Relaxed structures from a DFT study of the fcc Rh(001) / 3.5 O atoms per nm² / fcc Rh(001) junction

They can include metastable forms and reference structures, such as a clean host or a free molecule. Learned potentials proposed many of the starting structures, and made any amorphous part.

The stack (O2Rh79), relaxed in r2SCAN under constraints:
81
Lattice="7.6016 0 0 0 7.6016 0 0 0 31" pbc="T T F"
Rh 1.9 0 6.5
Rh 5.701 0 6.5
Rh 0 1.9 6.5
Rh 3.801 1.9 6.5
Rh 1.9 3.801 6.5
Rh 5.701 3.801 6.5
Rh 0 5.701 6.5
Rh 3.801 5.701 6.5
Rh 0 0 8.4
Rh 3.801 0 8.4
Rh 1.9 1.9 8.4
Rh 5.701 1.9 8.4
Rh 0 3.801 8.4
Rh 3.801 3.801 8.4
Rh 1.9 5.701 8.4
Rh 5.701 5.701 8.4
Rh 5.689 0.002 10.286
Rh 3.81 1.911 10.291
Rh 7.589 1.895 10.286
Rh 1.901 3.789 10.285
Rh 5.7 3.799 10.295
Rh 3.796 5.689 10.286
Rh 7.6 5.7 10.296
Rh 1.887 7.588 10.295
Rh 7.564 0.004 12.189
Rh 1.809 1.938 12.182
Rh 5.706 1.912 12.218
Rh 3.812 3.805 12.218
Rh 7.593 3.806 12.218
Rh 1.905 5.663 12.189
Rh 5.705 5.693 12.219
Rh 3.837 7.51 12.183
O 2.601 0.703 13.446
Rh 7.593 5.693 14.033
Rh 7.578 1.96 14.149
Rh 3.861 5.677 14.149
Rh 5.719 0.019 14.15
Rh 1.919 3.819 14.151
Rh 5.719 3.818 14.154
Rh 3.849 1.949 14.265
O 1.242 6.941 14.847
Rh 3.871 0.031 16.109
Rh 7.599 0.123 16.114
Rh 5.732 1.94 16.082
Rh 1.931 1.971 16.108
Rh 0.024 3.83 16.079
Rh 3.841 3.832 16.082
Rh 2.024 5.698 16.115
Rh 5.731 5.725 16.079
Rh 1.95 0.049 17.985
Rh 5.747 0.036 17.994
Rh 0.038 1.949 17.995
Rh 3.837 1.936 17.989
Rh 1.937 3.846 17.995
Rh 5.737 3.837 17.986
Rh 0.027 5.728 17.986
Rh 3.849 5.739 17.995
Rh 0.03 0.036 19.89
Rh 3.831 0.038 19.914
Rh 1.938 1.93 19.914
Rh 5.733 1.937 19.908
Rh 0.036 3.836 19.903
Rh 3.838 3.833 19.908
Rh 1.937 5.73 19.89
Rh 5.736 5.737 19.902
Rh 1.935 0.035 21.794
Rh 5.736 0.035 21.794
Rh 0.035 1.935 21.794
Rh 3.836 1.935 21.794
Rh 1.935 3.835 21.794
Rh 5.736 3.835 21.794
Rh 0.035 5.736 21.794
Rh 3.836 5.736 21.794
Rh 0.035 0.035 23.695
Rh 3.836 0.035 23.695
Rh 1.935 1.935 23.695
Rh 5.736 1.935 23.695
Rh 0.035 3.835 23.695
Rh 3.836 3.835 23.695
Rh 1.935 5.736 23.695
Rh 5.736 5.736 23.695

The stack (O2Rh79), relaxed in r2SCAN under constraints:
81
Lattice="7.6016 0 0 0 7.6016 0 0 0 31" pbc="T T F"
Rh 1.9 0 6.5
Rh 5.701 0 6.5
Rh 0 1.9 6.5
Rh 3.801 1.9 6.5
Rh 1.9 3.801 6.5
Rh 5.701 3.801 6.5
Rh 0 5.701 6.5
Rh 3.801 5.701 6.5
Rh 0 0 8.4
Rh 3.801 0 8.4
Rh 1.9 1.9 8.4
Rh 5.701 1.9 8.4
Rh 0 3.801 8.4
Rh 3.801 3.801 8.4
Rh 1.9 5.701 8.4
Rh 5.701 5.701 8.4
Rh 5.702 0.008 10.28
Rh 3.796 1.897 10.302
Rh 7.597 1.898 10.285
Rh 1.905 3.799 10.29
Rh 5.701 3.805 10.305
Rh 0.004 5.704 10.287
Rh 3.8 5.702 10.29
Rh 1.899 7.599 10.287
Rh 7.599 0.001 12.208
Rh 1.896 1.897 12.203
Rh 5.717 1.886 12.215
Rh 0.023 3.8 12.194
Rh 3.792 3.806 12.209
Rh 1.9 5.7 12.212
Rh 5.705 5.703 12.192
Rh 3.801 7.588 12.202
Rh 5.821 3.877 14.039
Rh 3.742 1.815 14.057
Rh 0.008 1.888 14.128
Rh 1.885 3.805 14.123
Rh 0.016 5.72 14.13
Rh 3.79 5.69 14.109
Rh 1.87 7.596 14.122
Rh 5.718 7.569 14.102
O 4.972 2.695 15.268
Rh 7.593 0.025 16.039
Rh 1.871 5.707 16.05
Rh 3.732 7.523 15.951
Rh 1.849 1.905 16.054
Rh 7.592 3.786 16.068
Rh 5.733 5.707 16.052
Rh 3.733 3.889 16.162
O 4.971 1.114 16.844
Rh 1.886 0.007 17.987
Rh 0.009 1.926 17.978
Rh 1.871 3.819 17.985
Rh 5.719 3.847 18.006
Rh 0.02 5.692 17.977
Rh 3.789 5.723 17.999
Rh 3.745 1.998 18.053
Rh 5.824 7.537 18.071
Rh 0.021 0.014 19.93
Rh 3.791 0.005 19.921
Rh 1.898 1.91 19.923
Rh 5.717 1.925 19.913
Rh 3.803 3.823 19.923
Rh 7.6 3.812 19.914
Rh 1.9 5.714 19.913
Rh 5.7 5.713 19.932
Rh 1.9 0.011 21.811
Rh 5.701 0.011 21.811
Rh 0 1.911 21.811
Rh 3.801 1.911 21.811
Rh 1.9 3.812 21.811
Rh 5.701 3.812 21.811
Rh 0 5.712 21.811
Rh 3.801 5.712 21.811
Rh 0 0.011 23.712
Rh 3.801 0.011 23.712
Rh 1.9 1.911 23.712
Rh 5.701 1.911 23.712
Rh 0 3.812 23.712
Rh 3.801 3.812 23.712
Rh 1.9 5.712 23.712
Rh 5.701 5.712 23.712

The stack (O2Rh79), relaxed in r2SCAN under constraints:
81
Lattice="7.6016 0 0 0 7.6016 0 0 0 31" pbc="T T F"
Rh 1.9 0 6.5
Rh 5.701 0 6.5
Rh 0 1.9 6.5
Rh 3.801 1.9 6.5
Rh 1.9 3.801 6.5
Rh 5.701 3.801 6.5
Rh 0 5.701 6.5
Rh 3.801 5.701 6.5
Rh 0 0 8.4
Rh 3.801 0 8.4
Rh 1.9 1.9 8.4
Rh 5.701 1.9 8.4
Rh 0 3.801 8.4
Rh 3.801 3.801 8.4
Rh 1.9 5.701 8.4
Rh 5.701 5.701 8.4
Rh 1.906 0.003 10.295
Rh 0.002 1.907 10.294
Rh 3.8 1.902 10.288
Rh 1.902 3.8 10.288
Rh 5.699 3.802 10.288
Rh 3.801 5.699 10.288
Rh 7.599 5.695 10.294
Rh 5.696 7.599 10.295
Rh 0 0 12.232
Rh 3.801 0 12.198
Rh 1.9 1.9 12.212
Rh 5.707 1.894 12.198
Rh 0 3.801 12.198
Rh 3.801 3.801 12.201
Rh 1.894 5.708 12.198
Rh 5.701 5.701 12.212
Rh 5.705 0.013 14.1
Rh 3.82 1.9 14.089
Rh 7.588 1.896 14.102
Rh 1.9 3.821 14.088
Rh 5.702 3.781 14.088
Rh 0.013 5.706 14.103
Rh 3.781 5.702 14.089
Rh 1.897 7.588 14.1
Rh 1.97 1.971 15.892
Rh 5.631 5.631 15.892
Rh 3.801 0 16.006
Rh 5.669 1.933 16.019
Rh 0 3.801 16.005
Rh 3.801 3.801 16.042
Rh 1.933 5.669 16.019
O 0.784 0.785 16.784
O 6.817 6.817 16.785
Rh 5.627 0.087 18.032
Rh 3.792 1.918 17.97
Rh 7.514 1.975 18.032
Rh 1.918 3.791 17.97
Rh 5.683 3.81 17.97
Rh 0.087 5.626 18.032
Rh 3.81 5.683 17.97
Rh 1.974 7.514 18.032
Rh 0 0 19.932
Rh 3.801 0 19.923
Rh 1.91 1.91 19.918
Rh 5.694 1.908 19.93
Rh 0 3.801 19.925
Rh 3.801 3.801 19.905
Rh 1.908 5.694 19.93
Rh 5.692 5.692 19.918
Rh 1.9 0 21.811
Rh 5.701 0 21.811
Rh 0 1.9 21.811
Rh 3.801 1.9 21.811
Rh 1.9 3.801 21.811
Rh 5.701 3.801 21.811
Rh 0 5.701 21.811
Rh 3.801 5.701 21.811
Rh 0 0 23.712
Rh 3.801 0 23.712
Rh 1.9 1.9 23.712
Rh 5.701 1.9 23.712
Rh 0 3.801 23.712
Rh 3.801 3.801 23.712
Rh 1.9 5.701 23.712
Rh 5.701 5.701 23.712

The stack (O2Rh79), relaxed in r2SCAN under constraints:
81
Lattice="7.6016 0 0 0 7.6016 0 0 0 31" pbc="T T F"
Rh 1.9 0 6.5
Rh 5.701 0 6.5
Rh 0 1.9 6.5
Rh 3.801 1.9 6.5
Rh 1.9 3.801 6.5
Rh 5.701 3.801 6.5
Rh 0 5.701 6.5
Rh 3.801 5.701 6.5
Rh 0 0 8.4
Rh 3.801 0 8.4
Rh 1.9 1.9 8.4
Rh 5.701 1.9 8.4
Rh 0 3.801 8.4
Rh 3.801 3.801 8.4
Rh 1.9 5.701 8.4
Rh 5.701 5.701 8.4
Rh 1.902 0.005 10.282
Rh 3.795 1.898 10.283
Rh 7.597 1.899 10.303
Rh 1.902 3.805 10.303
Rh 5.704 3.8 10.289
Rh 0.001 5.699 10.289
Rh 3.804 5.705 10.287
Rh 5.698 7.599 10.287
Rh 3.797 0.004 12.21
Rh 1.915 1.887 12.218
Rh 5.7 1.897 12.196
Rh 3.821 3.799 12.194
Rh 7.596 3.807 12.212
Rh 1.904 5.703 12.195
Rh 5.702 5.7 12.213
Rh 0.001 7.581 12.194
Rh 7.532 1.784 14.049
Rh 2.017 3.871 14.049
Rh 3.817 1.894 14.119
Rh 5.695 3.808 14.116
Rh 3.81 5.725 14.122
Rh 7.594 5.707 14.116
Rh 1.906 7.585 14.12
Rh 5.678 7.592 14.123
O 1.118 2.684 15.251
Rh 3.791 0.01 16.012
Rh 5.672 1.891 16.028
Rh 3.843 3.843 16.03
Rh 1.909 5.729 16.028
Rh 7.56 7.56 16.03
Rh 7.507 3.895 16.146
Rh 5.678 5.725 16.057
O 1.946 1.854 17.182
Rh 5.686 0.026 17.971
Rh 3.803 1.915 17.971
Rh 7.582 1.905 17.986
Rh 1.895 3.82 17.986
Rh 5.673 3.803 17.984
Rh 3.775 5.716 17.972
Rh 7.599 5.729 17.985
Rh 1.886 7.598 17.971
Rh 7.576 0.001 19.918
Rh 5.689 1.914 19.899
Rh 3.799 3.827 19.918
Rh 7.578 3.824 19.915
Rh 1.887 5.713 19.899
Rh 5.688 5.715 19.9
Rh 3.804 7.598 19.917
Rh 1.889 1.911 19.962
Rh 1.889 0.011 21.797
Rh 5.69 0.011 21.797
Rh 3.789 1.911 21.797
Rh 7.59 1.911 21.797
Rh 1.889 3.812 21.797
Rh 5.69 3.812 21.797
Rh 3.789 5.712 21.797
Rh 7.59 5.712 21.797
Rh 3.789 0.011 23.698
Rh 7.59 0.011 23.698
Rh 1.889 1.911 23.698
Rh 5.69 1.911 23.698
Rh 3.789 3.812 23.698
Rh 7.59 3.812 23.698
Rh 1.889 5.712 23.698
Rh 5.69 5.712 23.698

The stack (O2Rh80), relaxed in r2SCAN under constraints:
82
Lattice="7.6016 0 0 0 7.6016 0 0 0 31" pbc="T T F"
Rh 1.9 0 6.5
Rh 5.701 0 6.5
Rh 0 1.9 6.5
Rh 3.801 1.9 6.5
Rh 1.9 3.801 6.5
Rh 5.701 3.801 6.5
Rh 0 5.701 6.5
Rh 3.801 5.701 6.5
Rh 0 0 8.4
Rh 3.801 0 8.4
Rh 1.9 1.9 8.4
Rh 5.701 1.9 8.4
Rh 0 3.801 8.4
Rh 3.801 3.801 8.4
Rh 1.9 5.701 8.4
Rh 5.701 5.701 8.4
Rh 3.83 1.9 10.279
Rh 7.6 1.907 10.295
Rh 1.9 3.829 10.279
Rh 5.701 3.797 10.305
Rh 3.797 5.701 10.304
Rh 7.594 5.683 10.282
Rh 1.907 7.599 10.294
Rh 5.683 7.593 10.282
Rh 2.031 2.031 12.094
Rh 7.481 7.481 12.128
Rh 5.724 1.894 12.232
Rh 7.559 3.817 12.236
Rh 1.893 5.724 12.232
Rh 3.817 7.559 12.236
Rh 3.832 3.833 12.26
Rh 5.668 5.668 12.279
O 0.972 0.972 13.291
Rh 3.938 1.749 14.056
Rh 1.75 3.938 14.057
Rh 5.66 3.818 14.241
Rh 3.818 5.661 14.242
Rh 7.552 5.709 14.251
Rh 5.709 7.552 14.251
Rh 7.43 2.02 14.416
Rh 2.02 7.431 14.416
O 2.795 2.795 15.184
Rh 5.644 1.874 16.247
Rh 7.555 3.807 16.247
Rh 1.874 5.644 16.246
Rh 5.7 5.701 16.206
Rh 7.54 7.541 16.225
Rh 3.807 7.555 16.247
Rh 1.737 1.737 16.385
Rh 3.887 3.887 16.351
Rh 3.768 1.86 18.164
Rh 7.536 1.863 18.185
Rh 1.86 3.768 18.164
Rh 5.689 3.779 18.18
Rh 3.779 5.69 18.18
Rh 7.573 5.668 18.158
Rh 1.862 7.536 18.185
Rh 5.667 7.574 18.158
Rh 1.863 1.863 20.082
Rh 5.661 1.868 20.089
Rh 3.766 3.766 20.07
Rh 7.572 3.77 20.088
Rh 1.868 5.662 20.09
Rh 5.674 5.674 20.082
Rh 3.77 7.573 20.089
Rh 7.568 7.568 20.092
Rh 3.768 1.867 21.975
Rh 7.568 1.867 21.975
Rh 1.867 3.768 21.975
Rh 5.668 3.768 21.975
Rh 3.768 5.668 21.975
Rh 7.568 5.668 21.975
Rh 1.867 7.569 21.975
Rh 5.668 7.569 21.975
Rh 1.867 1.867 23.875
Rh 5.668 1.867 23.875
Rh 3.768 3.768 23.875
Rh 7.568 3.768 23.875
Rh 1.867 5.668 23.875
Rh 5.668 5.668 23.875
Rh 3.768 7.569 23.875
Rh 7.568 7.569 23.875

The stack (O2Rh79), relaxed in r2SCAN under constraints:
81
Lattice="7.6016 0 0 0 7.6016 0 0 0 31" pbc="T T F"
Rh 1.9 0 6.5
Rh 5.701 0 6.5
Rh 0 1.9 6.5
Rh 3.801 1.9 6.5
Rh 1.9 3.801 6.5
Rh 5.701 3.801 6.5
Rh 0 5.701 6.5
Rh 3.801 5.701 6.5
Rh 0 0 8.4
Rh 3.801 0 8.4
Rh 1.9 1.9 8.4
Rh 5.701 1.9 8.4
Rh 0 3.801 8.4
Rh 3.801 3.801 8.4
Rh 1.9 5.701 8.4
Rh 5.701 5.701 8.4
Rh 5.705 0.003 10.279
Rh 0 1.903 10.302
Rh 3.799 1.897 10.297
Rh 1.9 3.788 10.29
Rh 5.704 3.8 10.284
Rh 0.008 5.697 10.289
Rh 3.796 5.697 10.29
Rh 1.898 7.589 10.304
Rh 1.898 1.9 12.195
Rh 5.699 1.898 12.229
Rh 3.814 3.805 12.182
Rh 7.583 3.822 12.203
Rh 1.883 5.699 12.199
Rh 5.72 5.697 12.201
Rh 3.829 7.588 12.172
Rh 7.583 7.575 12.198
O 1.837 1.097 14.028
Rh 3.86 5.638 13.995
Rh 3.786 1.939 14.131
Rh 7.587 1.891 14.141
Rh 5.697 3.78 14.137
Rh 1.869 3.88 14.126
Rh 7.571 5.713 14.125
Rh 5.704 7.594 14.121
O 2.651 6.806 14.911
Rh 5.688 1.917 16.033
Rh 3.848 0.091 16.133
Rh 1.868 1.938 16.054
Rh 3.789 3.828 16.065
Rh 7.546 3.808 16.064
Rh 1.751 5.645 16.136
Rh 5.679 5.702 16.054
Rh 7.53 7.599 16.085
Rh 1.854 0.012 17.973
Rh 5.672 0.012 17.987
Rh 3.768 1.924 17.972
Rh 7.573 1.907 17.961
Rh 1.866 3.795 17.97
Rh 5.667 3.811 17.969
Rh 3.775 5.701 17.974
Rh 7.55 5.706 17.991
Rh 3.775 0.009 19.874
Rh 7.575 0.01 19.896
Rh 1.867 1.904 19.894
Rh 5.672 1.911 19.888
Rh 3.767 3.806 19.888
Rh 7.569 3.803 19.89
Rh 1.869 5.709 19.88
Rh 5.665 5.707 19.894
Rh 1.868 0.007 21.778
Rh 5.669 0.007 21.778
Rh 3.769 1.907 21.778
Rh 7.57 1.907 21.778
Rh 1.868 3.808 21.778
Rh 5.669 3.808 21.778
Rh 3.769 5.708 21.778
Rh 7.57 5.708 21.778
Rh 3.769 0.007 23.678
Rh 7.57 0.007 23.678
Rh 1.868 1.907 23.678
Rh 5.669 1.907 23.678
Rh 3.769 3.808 23.678
Rh 7.57 3.808 23.678
Rh 1.868 5.708 23.678
Rh 5.669 5.708 23.678

The stack (O2Rh80), relaxed in r2SCAN under constraints:
82
Lattice="7.6016 0 0 0 7.6016 0 0 0 31" pbc="T T F"
Rh 1.9 0 6.5
Rh 5.701 0 6.5
Rh 0 1.9 6.5
Rh 3.801 1.9 6.5
Rh 1.9 3.801 6.5
Rh 5.701 3.801 6.5
Rh 0 5.701 6.5
Rh 3.801 5.701 6.5
Rh 0 0 8.4
Rh 3.801 0 8.4
Rh 1.9 1.9 8.4
Rh 5.701 1.9 8.4
Rh 0 3.801 8.4
Rh 3.801 3.801 8.4
Rh 1.9 5.701 8.4
Rh 5.701 5.701 8.4
Rh 5.703 0.003 10.295
Rh 0.004 1.905 10.285
Rh 3.799 1.897 10.295
Rh 1.897 3.796 10.285
Rh 5.703 3.804 10.295
Rh 0.004 5.706 10.285
Rh 3.799 5.698 10.295
Rh 1.897 7.597 10.285
Rh 0 0.006 12.209
Rh 1.9 1.894 12.209
Rh 5.702 1.905 12.199
Rh 0 3.807 12.209
Rh 3.8 3.797 12.199
Rh 1.9 5.695 12.209
Rh 5.702 5.706 12.199
Rh 3.8 7.598 12.199
Rh 5.679 0.01 14.101
Rh 3.823 1.891 14.101
Rh 7.588 1.923 14.094
Rh 1.914 3.778 14.094
Rh 5.679 3.811 14.101
Rh 3.823 5.691 14.101
Rh 7.588 5.724 14.094
Rh 1.914 7.579 14.094
Rh 7.468 0.132 15.938
Rh 2.034 1.769 15.938
Rh 7.468 3.933 15.938
Rh 2.034 5.57 15.938
Rh 5.665 1.924 16.09
Rh 3.838 3.778 16.09
Rh 5.665 5.725 16.09
Rh 3.838 7.579 16.09
O 0.95 2.851 17.092
O 0.95 6.652 17.092
Rh 3.842 1.925 18.066
Rh 5.66 3.777 18.066
Rh 3.842 5.725 18.066
Rh 5.66 7.578 18.066
Rh 2.038 0.13 18.242
Rh 7.464 1.77 18.242
Rh 2.038 3.931 18.242
Rh 7.464 5.571 18.242
Rh 3.823 0.005 20.087
Rh 1.912 1.918 20.099
Rh 5.679 1.896 20.087
Rh 3.823 3.806 20.087
Rh 7.59 3.784 20.099
Rh 1.912 5.719 20.099
Rh 5.679 5.697 20.087
Rh 7.59 7.584 20.099
Rh 1.9 0 21.981
Rh 5.701 0 21.981
Rh 0 1.901 21.981
Rh 3.801 1.901 21.981
Rh 1.9 3.801 21.981
Rh 5.701 3.801 21.981
Rh 0 5.701 21.981
Rh 3.801 5.701 21.981
Rh 0 0 23.882
Rh 3.801 0 23.882
Rh 1.9 1.901 23.882
Rh 5.701 1.901 23.882
Rh 0 3.801 23.882
Rh 3.801 3.801 23.882
Rh 1.9 5.701 23.882
Rh 5.701 5.701 23.882

The stack (O2Rh79), relaxed in r2SCAN under constraints:
81
Lattice="7.6016 0 0 0 7.6016 0 0 0 31" pbc="T T F"
Rh 1.9 0 6.5
Rh 5.701 0 6.5
Rh 0 1.9 6.5
Rh 3.801 1.9 6.5
Rh 1.9 3.801 6.5
Rh 5.701 3.801 6.5
Rh 0 5.701 6.5
Rh 3.801 5.701 6.5
Rh 0 0 8.4
Rh 3.801 0 8.4
Rh 1.9 1.9 8.4
Rh 5.701 1.9 8.4
Rh 0 3.801 8.4
Rh 3.801 3.801 8.4
Rh 1.9 5.701 8.4
Rh 5.701 5.701 8.4
Rh 5.701 0 10.238
Rh 1.9 0 10.296
Rh 0.013 1.914 10.28
Rh 3.788 1.914 10.28
Rh 1.9 3.801 10.299
Rh 5.701 3.801 10.296
Rh 0.013 5.688 10.28
Rh 3.788 5.688 10.28
Rh 0.01 0 12.228
Rh 3.791 0 12.228
Rh 1.9 1.886 12.219
Rh 5.701 1.912 12.227
Rh 3.815 3.801 12.217
Rh 7.587 3.801 12.217
Rh 1.9 5.715 12.219
Rh 5.701 5.69 12.227
O 5.701 0 12.993
Rh 1.9 0 14.147
Rh 0.052 1.952 14.145
Rh 3.749 1.952 14.145
Rh 1.9 3.801 14.147
Rh 5.701 3.801 14.148
Rh 0.052 5.649 14.145
Rh 3.749 5.649 14.145
O 5.701 0 15.259
Rh 0.004 0 16.062
Rh 3.797 0 16.062
Rh 1.9 1.887 16.066
Rh 5.701 1.907 16.062
Rh 3.812 3.801 16.067
Rh 7.59 3.801 16.067
Rh 1.9 5.714 16.066
Rh 5.701 5.695 16.062
Rh 1.9 0 17.962
Rh 5.701 0 18.032
Rh 0.013 1.914 17.988
Rh 3.787 1.914 17.988
Rh 1.9 3.801 17.962
Rh 5.701 3.801 17.963
Rh 0.013 5.688 17.988
Rh 3.787 5.688 17.988
Rh 0.001 0 19.892
Rh 3.8 0 19.892
Rh 1.9 1.898 19.888
Rh 5.701 1.902 19.892
Rh 3.802 3.801 19.888
Rh 7.6 3.801 19.888
Rh 1.9 5.704 19.888
Rh 5.701 5.7 19.892
Rh 1.9 0 21.781
Rh 5.701 0 21.781
Rh 0 1.9 21.781
Rh 3.801 1.9 21.781
Rh 1.9 3.801 21.781
Rh 5.701 3.801 21.781
Rh 0 5.701 21.781
Rh 3.801 5.701 21.781
Rh 0 0 23.682
Rh 3.801 0 23.682
Rh 1.9 1.9 23.682
Rh 5.701 1.9 23.682
Rh 0 3.801 23.682
Rh 3.801 3.801 23.682
Rh 1.9 5.701 23.682
Rh 5.701 5.701 23.682

The stack (O2Rh80), relaxed in r2SCAN under constraints:
82
Lattice="7.6016 0 0 0 7.6016 0 0 0 31" pbc="T T F"
Rh 1.9 0 6.5
Rh 5.701 0 6.5
Rh 0 1.9 6.5
Rh 3.801 1.9 6.5
Rh 1.9 3.801 6.5
Rh 5.701 3.801 6.5
Rh 0 5.701 6.5
Rh 3.801 5.701 6.5
Rh 0 0 8.4
Rh 3.801 0 8.4
Rh 1.9 1.9 8.4
Rh 5.701 1.9 8.4
Rh 0 3.801 8.4
Rh 3.801 3.801 8.4
Rh 1.9 5.701 8.4
Rh 5.701 5.701 8.4
Rh 1.9 0 10.312
Rh 5.701 0 10.27
Rh 3.802 1.901 10.281
Rh 7.596 1.905 10.303
Rh 1.9 3.801 10.27
Rh 5.701 3.801 10.298
Rh -0.001 5.7 10.281
Rh 3.806 5.697 10.303
Rh 3.861 0.004 12.184
Rh 5.674 1.905 12.225
Rh 1.904 1.961 12.184
Rh 3.805 3.774 12.225
Rh 7.597 3.828 12.225
Rh 1.896 5.641 12.184
Rh 5.728 5.696 12.225
Rh 7.541 7.598 12.184
Rh 1.9 0 13.794
Rh 7.48 2.022 14.054
Rh 3.923 5.58 14.054
Rh 5.701 0 14.218
Rh 3.793 1.893 14.222
Rh 1.9 3.801 14.22
Rh 5.701 3.801 14.205
Rh 0.008 5.709 14.222
O 0.969 0.932 15.227
O 2.832 6.67 15.227
Rh 5.731 1.932 16.178
Rh 3.833 3.83 16.177
Rh 7.569 3.771 16.177
Rh 5.671 5.669 16.179
Rh 3.942 0.141 16.366
Rh 2.041 2.042 16.366
Rh 1.76 5.559 16.366
Rh 7.46 7.461 16.366
Rh 5.701 3.801 18.143
Rh 1.9 0 18.174
Rh 5.701 0 18.23
Rh 3.839 1.939 18.211
Rh 7.596 1.906 18.158
Rh 1.9 3.801 18.23
Rh 3.806 5.696 18.158
Rh 7.564 5.662 18.211
Rh 0.008 0.001 20.098
Rh 1.899 1.892 20.099
Rh 5.71 1.906 20.106
Rh 3.806 3.81 20.106
Rh 7.596 3.791 20.106
Rh 1.901 5.71 20.099
Rh 5.692 5.695 20.106
Rh 3.793 7.6 20.098
Rh 1.9 0 21.992
Rh 5.701 0 21.992
Rh 0 1.9 21.992
Rh 3.801 1.9 21.992
Rh 1.9 3.801 21.992
Rh 5.701 3.801 21.992
Rh 0 5.701 21.992
Rh 3.801 5.701 21.992
Rh 0 0 23.892
Rh 3.801 0 23.892
Rh 1.9 1.9 23.892
Rh 5.701 1.9 23.892
Rh 0 3.801 23.892
Rh 3.801 3.801 23.892
Rh 1.9 5.701 23.892
Rh 5.701 5.701 23.892

The stack (O2Rh80), relaxed in r2SCAN under constraints:
82
Lattice="7.6016 0 0 0 7.6016 0 0 0 31" pbc="T T F"
Rh 1.9 0 6.5
Rh 5.701 0 6.5
Rh 0 1.9 6.5
Rh 3.801 1.9 6.5
Rh 1.9 3.801 6.5
Rh 5.701 3.801 6.5
Rh 0 5.701 6.5
Rh 3.801 5.701 6.5
Rh 0 0 8.4
Rh 3.801 0 8.4
Rh 1.9 1.9 8.4
Rh 5.701 1.9 8.4
Rh 0 3.801 8.4
Rh 3.801 3.801 8.4
Rh 1.9 5.701 8.4
Rh 5.701 5.701 8.4
Rh 1.903 0.003 10.295
Rh 5.672 0.004 10.277
Rh 3.794 1.894 10.312
Rh 7.599 1.93 10.277
Rh 1.903 3.771 10.277
Rh 5.708 3.807 10.312
Rh 3.83 5.698 10.277
Rh 7.599 5.698 10.295
Rh 7.463 0.139 12.1
Rh 2.039 5.562 12.1
Rh 3.805 0.005 12.249
Rh 1.905 1.905 12.249
Rh 7.597 3.796 12.249
Rh 5.697 5.696 12.249
Rh 5.668 1.934 12.257
Rh 3.834 3.768 12.257
O 0.95 6.651 13.233
Rh 5.661 0.011 14.167
Rh 3.824 1.924 14.207
Rh 7.591 1.94 14.168
Rh 1.911 3.761 14.168
Rh 5.678 3.778 14.207
Rh 3.841 5.69 14.168
Rh 2.042 0.141 14.362
Rh 7.46 5.56 14.362
Rh 7.46 0.141 16.003
Rh 2.042 5.56 16.003
Rh 3.841 0.011 16.198
Rh 1.911 1.94 16.197
Rh 5.678 1.924 16.158
Rh 3.824 3.778 16.158
Rh 7.591 3.761 16.197
Rh 5.661 5.69 16.198
O 0.95 6.651 17.133
Rh 5.697 0.005 18.116
Rh 3.834 1.934 18.108
Rh 7.597 1.905 18.116
Rh 1.905 3.796 18.116
Rh 5.668 3.768 18.108
Rh 3.805 5.696 18.116
Rh 2.039 0.139 18.265
Rh 7.463 5.562 18.265
Rh 3.83 0.004 20.088
Rh 7.599 0.003 20.07
Rh 1.903 1.93 20.088
Rh 5.708 1.894 20.053
Rh 3.794 3.807 20.053
Rh 7.599 3.771 20.088
Rh 1.903 5.698 20.07
Rh 5.672 5.698 20.088
Rh 1.9 0 21.965
Rh 5.701 0 21.965
Rh 0 1.9 21.965
Rh 3.801 1.9 21.965
Rh 1.9 3.801 21.965
Rh 5.701 3.801 21.965
Rh 0 5.701 21.965
Rh 3.801 5.701 21.965
Rh 0 0 23.865
Rh 3.801 0 23.865
Rh 1.9 1.9 23.865
Rh 5.701 1.9 23.865
Rh 0 3.801 23.865
Rh 3.801 3.801 23.865
Rh 1.9 5.701 23.865
Rh 5.701 5.701 23.865

The stack (O2Rh79), relaxed in r2SCAN under constraints:
81
Lattice="7.6016 0 0 0 7.6016 0 0 0 31" pbc="T T F"
Rh 1.9 0 6.5
Rh 5.701 0 6.5
Rh 0 1.9 6.5
Rh 3.801 1.9 6.5
Rh 1.9 3.801 6.5
Rh 5.701 3.801 6.5
Rh 0 5.701 6.5
Rh 3.801 5.701 6.5
Rh 0 0 8.4
Rh 3.801 0 8.4
Rh 1.9 1.9 8.4
Rh 5.701 1.9 8.4
Rh 0 3.801 8.4
Rh 3.801 3.801 8.4
Rh 1.9 5.701 8.4
Rh 5.701 5.701 8.4
Rh 1.898 0 10.287
Rh 5.704 0 10.287
Rh 0 1.908 10.298
Rh 3.801 1.898 10.29
Rh 1.905 3.801 10.288
Rh 5.696 3.801 10.288
Rh 0 5.693 10.298
Rh 3.801 5.704 10.29
Rh 0 0 12.21
Rh 3.801 0 12.215
Rh 1.904 1.894 12.21
Rh 5.698 1.894 12.21
Rh 0 3.801 12.182
Rh 3.801 3.801 12.196
Rh 1.904 5.708 12.21
Rh 5.698 5.708 12.21
Rh 1.902 0 14.107
Rh 5.699 0 14.107
Rh 0 1.948 14.061
Rh 3.801 1.929 14.083
Rh 1.904 3.801 14.127
Rh 5.697 3.801 14.127
Rh 0 5.654 14.061
Rh 3.801 5.673 14.083
O 1.11 0 16.021
Rh 3.801 0 16.015
O 6.492 0 16.021
Rh 1.898 1.905 16.015
Rh 5.704 1.905 16.015
Rh 0 3.801 16.016
Rh 3.801 3.801 16.017
Rh 1.898 5.696 16.015
Rh 5.704 5.696 16.015
Rh 1.897 0 17.93
Rh 5.704 0 17.93
Rh 1.904 3.801 17.906
Rh 5.698 3.801 17.906
Rh 0 1.95 17.975
Rh 3.801 1.93 17.952
Rh 0 5.651 17.975
Rh 3.801 5.672 17.952
Rh 0 0 19.844
Rh 3.801 0 19.832
Rh 1.904 1.894 19.843
Rh 5.698 1.894 19.843
Rh 1.904 5.707 19.843
Rh 5.698 5.707 19.843
Rh 0 3.801 19.868
Rh 3.801 3.801 19.853
Rh 1.9 0 21.737
Rh 5.701 0 21.737
Rh 0 1.9 21.737
Rh 3.801 1.9 21.737
Rh 1.9 3.801 21.737
Rh 5.701 3.801 21.737
Rh 0 5.701 21.737
Rh 3.801 5.701 21.737
Rh 0 0 23.637
Rh 3.801 0 23.637
Rh 1.9 1.9 23.637
Rh 5.701 1.9 23.637
Rh 0 3.801 23.637
Rh 3.801 3.801 23.637
Rh 1.9 5.701 23.637
Rh 5.701 5.701 23.637
